Relaxed structures: Fm-3m CaF2(110) on Pnma Ca2GeO4(010)

3 cells of CaF2(110) on 1 of Ca2GeO4(010), with [001] along [001]; the film is strained by −1.4% and −3.5% in the plane and +2.1% along its normal. The learned potential PET-MAD placed the film on the substrate, for up to three pairs of terminations. DFT then relaxed up to 6 Å on each side of the interface, with the rest of the substrate held and the rest of the film rigid, and the same atoms of each slab alone.

The interface (54 Ca, 60 F, 12 Ge and 48 O atoms), relaxed in r2SCAN+rVV10:
174
Lattice="5.2371 0 0 0 11.3542 0 0 0 53.76" pbc="T T F"
O 3.812 9.83 7.306
Ca 4.988 0.56 7.352
O 4.711 2.891 7.764
O 4.401 6.026 8.512
O 1.135 10.409 8.607
Ge 5.043 4.382 8.723
Ca 5.108 8.162 8.728
Ge 2.886 10.291 8.714
O 1.52 4.49 8.885
O 3.558 0.561 8.986
Ca 2.704 2.634 9.122
O 3.619 9.378 10.055
O 4.139 3.944 10.239
Ca 2.712 5.812 10.21
Ca 5.197 11.231 10.511
O 1.077 7.643 10.68
O 1.396 1.783 10.765
O 3.982 1.031 12.113
Ge 2.241 1.061 12.136
Ca 5.233 3.231 12.113
O 1.18 5.205 12.05
Ge 0.38 6.785 12.074
O 3.871 6.766 12.086
Ca 2.645 8.812 12.147
O 1.508 10.787 12.146
O 1.487 1.864 13.506
O 1.132 7.541 13.506
Ca 0 0 13.798
Ca 2.619 5.677 13.798
O 4.105 3.813 14.091
O 3.75 9.49 14.091
O 3.729 0.528 15.491
Ca 2.577 2.505 15.491
O 1.386 4.622 15.491
Ge 4.877 4.583 15.491
O 4.126 6.205 15.491
Ca 0.042 8.182 15.491
O 1.232 10.299 15.491
Ge 2.979 10.26 15.491
O 4.105 3.813 16.891
O 3.75 9.49 16.891
Ca 0 0 17.183
Ca 2.619 5.677 17.183
O 1.487 1.864 17.476
O 1.132 7.541 17.476
Ge 2.258 1.094 18.875
O 4.005 1.055 18.875
Ca 5.195 3.172 18.875
O 1.111 5.149 18.875
O 3.851 6.732 18.875
Ge 0.36 6.771 18.875
Ca 2.66 8.849 18.875
O 1.508 10.826 18.875
O 1.487 1.864 20.275
O 1.132 7.541 20.275
Ca 0 0 20.568
Ca 2.619 5.677 20.568
O 4.105 3.813 20.86
O 3.75 9.49 20.86
O 1.394 4.605 22.209
Ge 4.893 4.598 22.215
O 4.201 6.243 22.173
Ca 0.054 8.24 22.195
O 3.803 0.491 22.334
Ca 2.578 2.451 22.291
O 1.255 10.313 22.292
Ge 3.001 10.259 22.299
O 4.024 3.883 23.585
O 3.702 9.438 23.714
Ca 2.651 5.858 23.763
O 1.125 7.667 24.187
Ca 0.034 11.219 24.168
O 1.487 1.672 24.253
O 1.063 5.066 25.164
Ca 5.194 3.081 25.34
Ge 0.365 6.666 25.426
O 3.867 6.644 25.605
O 4.019 1.075 25.669
Ge 2.291 1.232 25.807
Ca 2.684 8.81 25.796
O 1.544 10.985 26.155
O 1.775 2.638 26.79
O 1.309 7.152 26.837
Ca 2.516 4.993 26.878
F 4.524 4.213 27.363
F 4.215 8.965 27.641
Ca 0.157 10.9 28.119
F 4.189 1.377 28.667
Ca 0.517 2.938 28.78
Ca 0.351 7.381 28.754
F 1.577 5.112 28.887
F 1.511 9.216 28.943
F 1.502 0.982 29.082
F 4.042 6.967 30.328
F 4.453 10.562 30.407
Ca 3.051 1.263 30.604
F 4.304 3.418 30.578
Ca 2.841 8.963 30.748
F 1.677 3.153 30.781
Ca 2.785 5.114 30.824
F 1.456 7.06 30.761
F 1.936 10.837 31.225
F 4.178 1.323 32.591
F 4.163 8.863 32.628
Ca 0.258 3.205 32.664
F 1.54 5.125 32.704
F 4.141 5.174 32.657
Ca 0.252 7.024 32.727
Ca 0.29 10.804 32.657
F 1.548 1.407 32.795
F 1.561 8.831 32.751
Ca 2.875 1.338 34.639
F 1.552 3.229 34.639
F 4.198 3.23 34.638
Ca 2.875 5.122 34.639
F 1.552 7.014 34.639
F 4.198 7.015 34.638
Ca 2.875 8.907 34.639
F 1.552 10.799 34.639
F 4.198 10.8 34.638
F 1.579 1.338 36.597
F 4.171 1.337 36.598
Ca 0.257 3.23 36.598
F 1.579 5.122 36.597
F 4.171 5.122 36.598
Ca 0.257 7.015 36.598
F 1.579 8.907 36.597
F 4.171 8.906 36.598
Ca 0.257 10.799 36.598
Ca 2.875 1.338 38.557
F 1.552 3.229 38.557
F 4.198 3.23 38.556
Ca 2.875 5.122 38.557
F 1.552 7.014 38.557
F 4.198 7.015 38.556
Ca 2.875 8.907 38.557
F 1.552 10.799 38.557
F 4.198 10.8 38.556
F 1.579 1.338 40.515
F 4.171 1.337 40.516
Ca 0.257 3.23 40.516
F 1.579 5.122 40.515
F 4.171 5.122 40.516
Ca 0.257 7.015 40.516
F 1.579 8.907 40.515
F 4.171 8.906 40.516
Ca 0.257 10.799 40.516
Ca 2.876 1.337 42.455
F 1.551 3.228 42.484
F 4.203 3.228 42.483
Ca 2.876 5.121 42.455
F 1.551 7.013 42.484
F 4.203 7.013 42.483
Ca 2.876 8.906 42.455
F 1.551 10.798 42.484
F 4.203 10.798 42.483
F 1.574 1.334 44.413
F 4.175 1.334 44.411
F 1.574 5.119 44.413
F 4.175 5.119 44.411
F 1.574 8.904 44.413
F 4.175 8.904 44.411
Ca 0.256 3.227 44.503
Ca 0.256 7.011 44.503
Ca 0.256 10.796 44.503
Ca 2.875 1.333 46.237
Ca 2.875 5.118 46.237
Ca 2.875 8.903 46.237
F 1.602 3.225 46.415
F 4.15 3.226 46.412
F 1.602 7.01 46.415
F 4.15 7.011 46.412
F 1.602 10.794 46.415
F 4.15 10.796 46.412

The strained slab of Fm-3m CaF2(110) alone (30 Ca and 60 F atoms), relaxed in r2SCAN+rVV10:
90
Lattice="5.2371 0 0 0 11.3542 0 0 0 30.72" pbc="T T F"
F 1.565 1.335 6.547
F 4.249 1.335 6.547
F 1.565 5.12 6.547
F 4.249 5.12 6.547
F 1.565 8.905 6.547
F 4.249 8.904 6.547
Ca 0.288 3.227 6.704
Ca 0.288 7.012 6.704
Ca 0.288 10.797 6.704
Ca 2.907 1.335 8.448
Ca 2.907 5.12 8.448
Ca 2.907 8.905 8.448
F 1.589 3.228 8.535
F 4.224 3.228 8.535
F 1.589 7.013 8.535
F 4.224 7.013 8.535
F 1.589 10.797 8.535
F 4.224 10.797 8.535
F 1.612 1.336 10.46
F 4.201 1.336 10.46
Ca 0.288 3.229 10.489
F 1.612 5.121 10.46
F 4.201 5.121 10.46
Ca 0.288 7.013 10.489
F 1.612 8.905 10.46
F 4.201 8.906 10.46
Ca 0.288 10.798 10.489
Ca 2.906 1.337 12.421
F 1.583 3.229 12.421
F 4.229 3.23 12.421
Ca 2.906 5.122 12.421
F 1.583 7.013 12.421
F 4.229 7.014 12.421
Ca 2.906 8.907 12.421
F 1.583 10.798 12.421
F 4.229 10.799 12.421
F 1.61 1.337 14.38
F 4.201 1.336 14.38
Ca 0.287 3.23 14.38
F 1.61 5.122 14.38
F 4.201 5.121 14.38
Ca 0.287 7.014 14.38
F 1.61 8.907 14.38
F 4.201 8.906 14.38
Ca 0.287 10.799 14.38
Ca 2.906 1.337 16.339
F 1.583 3.229 16.339
F 4.229 3.23 16.339
Ca 2.906 5.122 16.339
F 1.583 7.013 16.339
F 4.229 7.014 16.339
Ca 2.906 8.907 16.339
F 1.583 10.798 16.339
F 4.229 10.799 16.339
F 1.61 1.337 18.298
F 4.201 1.336 18.298
Ca 0.287 3.23 18.298
F 1.61 5.122 18.298
F 4.201 5.121 18.298
Ca 0.287 7.014 18.298
F 1.61 8.907 18.298
F 4.201 8.906 18.298
Ca 0.287 10.799 18.298
Ca 2.906 1.336 20.238
Ca 2.906 5.121 20.238
Ca 2.906 8.906 20.238
F 1.582 3.228 20.266
F 4.233 3.228 20.266
F 1.582 7.012 20.266
F 4.233 7.013 20.266
F 1.582 10.797 20.266
F 4.233 10.797 20.266
F 1.605 1.334 22.195
F 4.206 1.334 22.194
F 1.605 5.119 22.195
F 4.206 5.119 22.194
F 1.605 8.903 22.195
F 4.206 8.903 22.194
Ca 0.287 3.226 22.285
Ca 0.287 7.011 22.285
Ca 0.287 10.796 22.285
Ca 2.906 1.333 24.02
Ca 2.906 5.117 24.02
Ca 2.906 8.902 24.02
F 1.633 3.225 24.198
F 4.181 3.226 24.194
F 1.633 7.009 24.198
F 4.181 7.011 24.194
F 1.633 10.794 24.198
F 4.181 10.795 24.194
